Relaxed surfaces of Co4Ir3 (Immm)

Miller indices refer to the conventional cell with roughly a = 2.6 Å, b = 3.6 Å, c = 18.3 Å. A slab's termination, or an adsorbate's site, needn't be the most stable one. Unless it was free, the lattice is the bulk crystal's, which may come from another functional.

A (110) slab (40 Co and 30 Ir atoms), relaxed in r2SCAN:
70
Lattice="4.4785 0 0 0 18.3159 0 0 0 22.8731" pbc="T T F"
Ir 4.445 0 7.179
Co 2.174 1.319 7.249
Ir 4.449 2.646 7.186
Ir 2.209 6.512 7.186
Co 4.413 7.839 7.249
Ir 2.206 9.158 7.179
Co 4.413 10.477 7.249
Ir 2.209 11.804 7.186
Ir 4.449 15.67 7.186
Co 2.174 16.997 7.249
Co 2.174 3.953 7.261
Co 4.414 5.205 7.261
Co 4.414 13.111 7.261
Co 2.174 14.363 7.261
Ir 2.923 0 9.309
Co 0.663 1.342 9.294
Ir 2.909 2.673 9.293
Co 0.666 3.924 9.254
Co 2.906 5.234 9.254
Ir 0.669 6.485 9.293
Co 2.902 7.816 9.294
Ir 0.684 9.158 9.309
Co 2.902 10.5 9.294
Ir 0.669 11.831 9.293
Co 2.906 13.081 9.254
Co 0.666 14.392 9.254
Ir 2.909 15.643 9.293
Co 0.663 16.974 9.294
Ir 1.33 0 11.437
Co 3.569 1.324 11.437
Ir 1.33 2.665 11.437
Co 3.569 3.933 11.437
Co 1.33 5.225 11.437
Ir 3.569 6.493 11.437
Co 1.33 7.834 11.437
Ir 3.569 9.158 11.437
Co 1.33 10.482 11.437
Ir 3.569 11.823 11.437
Co 1.33 13.091 11.437
Co 3.569 14.383 11.437
Ir 1.33 15.651 11.437
Co 3.569 16.992 11.437
Ir 4.215 0 13.564
Co 1.997 1.342 13.579
Ir 4.229 2.673 13.58
Co 1.993 3.924 13.62
Co 4.232 5.234 13.62
Ir 1.99 6.485 13.58
Co 4.236 7.816 13.579
Ir 1.975 9.158 13.564
Co 4.236 10.5 13.579
Ir 1.99 11.831 13.58
Co 4.232 13.081 13.62
Co 1.993 14.392 13.62
Ir 4.229 15.643 13.58
Co 1.997 16.974 13.579
Co 0.485 1.319 15.624
Co 0.485 3.953 15.612
Co 2.724 5.205 15.612
Co 2.724 7.839 15.624
Co 2.724 10.477 15.624
Co 2.724 13.111 15.612
Co 0.485 14.363 15.612
Co 0.485 16.997 15.624
Ir 2.693 0 15.694
Ir 2.689 2.646 15.688
Ir 0.45 6.512 15.688
Ir 0.453 9.158 15.694
Ir 0.45 11.804 15.688
Ir 2.689 15.67 15.688

A (017) slab (40 Co and 30 Ir atoms), relaxed in r2SCAN:
70
Lattice="2.6553 0 0 0 31.1892 0 0 0 22.8669" pbc="T T F"
Co 0 4.156 7.221
Ir 1.328 6.4 7.2
Ir 0 13.05 7.219
Co 1.328 19.751 7.221
Ir 0 21.994 7.2
Ir 1.328 28.644 7.219
Ir 1.328 1.954 7.261
Co 0 8.603 7.284
Co 1.328 10.829 7.263
Co 1.328 15.284 7.267
Ir 0 17.549 7.261
Co 1.328 24.198 7.284
Co 0 26.423 7.263
Co 0 30.878 7.267
Co 0 11.583 9.224
Co 1.328 27.177 9.224
Ir 1.328 4.857 9.307
Co 0 7.105 9.262
Ir 1.328 9.37 9.289
Co 1.328 13.743 9.279
Ir 0 20.451 9.307
Co 1.328 22.699 9.262
Ir 0 24.964 9.289
Co 0 29.337 9.279
Ir 1.328 0.364 9.355
Co 0 2.606 9.374
Ir 0 15.959 9.355
Co 1.328 18.201 9.374
Co 0 5.551 11.407
Ir 1.328 7.758 11.433
Ir 1.328 12.205 11.367
Co 0 14.42 11.415
Co 1.328 21.146 11.407
Ir 0 23.352 11.433
Ir 0 27.8 11.367
Co 1.328 30.014 11.415
Co 0 1.095 11.452
Ir 1.328 3.31 11.5
Co 0 9.964 11.46
Co 1.328 16.69 11.452
Ir 0 18.905 11.5
Co 1.328 25.559 11.46
Co 0 12.909 13.493
Ir 1.328 15.151 13.512
Co 1.328 28.503 13.493
Ir 0 30.745 13.512
Co 1.328 1.772 13.588
Co 0 3.932 13.643
Ir 1.328 6.145 13.578
Co 0 8.41 13.604
Ir 1.328 10.658 13.56
Co 0 17.367 13.588
Co 1.328 19.527 13.643
Ir 0 21.74 13.578
Co 1.328 24.005 13.604
Ir 0 26.253 13.56
Co 1.328 0.231 15.6
Ir 0 2.465 15.648
Co 1.328 4.686 15.603
Co 0 6.912 15.583
Co 0 11.359 15.646
Ir 1.328 13.561 15.606
Co 0 15.826 15.6
Ir 1.328 18.06 15.648
Co 0 20.281 15.603
Co 1.328 22.507 15.583
Co 1.328 26.953 15.646
Ir 0 29.155 15.606
Ir 1.328 9.115 15.667
Ir 0 24.71 15.667
